Relaxed crystal structures

BaPdGa6 (P4/mmm), relaxed in r2SCAN+rVV10:
{"group": "P4/mmm", "cell": {"a": 4.449, "c": 8.047}, "sites": [["Ba", "1a", 0, 0, 0], ["Pd", "1b", 0, 0, 0.5], ["Ga", "2h", 0.5, 0.5, 0.1593], ["Ga", "4i", 0, 0.5, 0.3351]]}

KPtGa6 (P4/mmm), relaxed in r2SCAN+rVV10:
{"group": "P4/mmm", "cell": {"a": 4.349, "c": 8.236}, "sites": [["K", "1a", 0, 0, 0], ["Pt", "1b", 0, 0, 0.5], ["Ga", "2h", 0.5, 0.5, 0.1531], ["Ga", "4i", 0, 0.5, 0.3317]]}

KPtGa4Ge2 (P4/mmm), relaxed in r2SCAN+rVV10:
{"group": "P4/mmm", "cell": {"a": 4.354, "c": 8.228}, "sites": [["K", "1a", 0, 0, 0], ["Pt", "1b", 0, 0, 0.5], ["Ge", "2h", 0.5, 0.5, 0.1532], ["Ga", "4i", 0, 0.5, 0.3306]]}

RbPtGa4Ge2 (P4/mmm), relaxed in r2SCAN+rVV10:
{"group": "P4/mmm", "cell": {"a": 4.414, "c": 8.19}, "sites": [["Rb", "1a", 0, 0, 0], ["Pt", "1b", 0, 0, 0.5], ["Ge", "2h", 0.5, 0.5, 0.1572], ["Ga", "4i", 0, 0.5, 0.333]]}

CsPtGa4Sn2 (P4/mmm), relaxed in r2SCAN+rVV10:
{"group": "P4/mmm", "cell": {"a": 4.655, "c": 8.62}, "sites": [["Cs", "1a", 0, 0, 0], ["Pt", "1b", 0, 0, 0.5], ["Sn", "2h", 0.5, 0.5, 0.1765], ["Ga", "4i", 0, 0.5, 0.3497]]}

RbIrGa4Ge2 (P4/mmm), relaxed in r2SCAN:
{"group": "P4/mmm", "cell": {"a": 4.371, "c": 8.356}, "sites": [["Rb", "1a", 0, 0, 0], ["Ir", "1b", 0, 0, 0.5], ["Ge", "2h", 0.5, 0.5, 0.1564], ["Ga", "4i", 0, 0.5, 0.337]]}

CsPdGa4Ge2 (P4/mmm), relaxed in r2SCAN+rVV10:
{"group": "P4/mmm", "cell": {"a": 4.475, "c": 8.36}, "sites": [["Cs", "1a", 0, 0, 0], ["Pd", "1b", 0, 0, 0.5], ["Ge", "2h", 0.5, 0.5, 0.1678], ["Ga", "4i", 0, 0.5, 0.3384]]}

RbPdGa4Ge2 (P4/mmm), relaxed in r2SCAN+rVV10:
{"group": "P4/mmm", "cell": {"a": 4.472, "c": 8.043}, "sites": [["Rb", "1a", 0, 0, 0], ["Pd", "1b", 0, 0, 0.5], ["Ge", "2h", 0.5, 0.5, 0.1593], ["Ga", "4i", 0, 0.5, 0.3342]]}

KNiGa4Ge2 (P4/mmm), relaxed in r2SCAN:
{"group": "P4/mmm", "cell": {"a": 4.233, "c": 8.339}, "sites": [["K", "1a", 0, 0, 0], ["Ni", "1b", 0, 0, 0.5], ["Ge", "2h", 0.5, 0.5, 0.1566], ["Ga", "4i", 0, 0.5, 0.341]]}

KPtGa4Ge2 (R-3m), relaxed in r2SCAN+rVV10:
{"group": "R-3m", "cell": {"a": 4.219, "c": 33.736}, "sites": [["Pt", "3a", 0, 0, 0], ["K", "3b", 0, 0, 0.5], ["Ga", "6c", 0, 0, 0.311], ["Ga", "6c", 0, 0, 0.0782], ["Ge", "6c", 0, 0, 0.2358]]}

KPtGa4Ge2 (Pmm2), relaxed in r2SCAN+rVV10:
{"group": "Pmm2", "cell": {"a": 4.513, "b": 4.342, "c": 7.982}, "sites": [["K", "1a", 0, 0, 0], ["Pt", "1a", 0, 0, 0.5006], ["Ge", "1d", 0.5, 0.5, 0.1562], ["Ga", "1d", 0.5, 0.5, 0.8425], ["Ga", "1b", 0, 0.5, 0.3289], ["Ga", "1c", 0.5, 0, 0.3344], ["Ge", "1b", 0, 0.5, 0.6756], ["Ga", "1c", 0.5, 0, 0.6676]]}
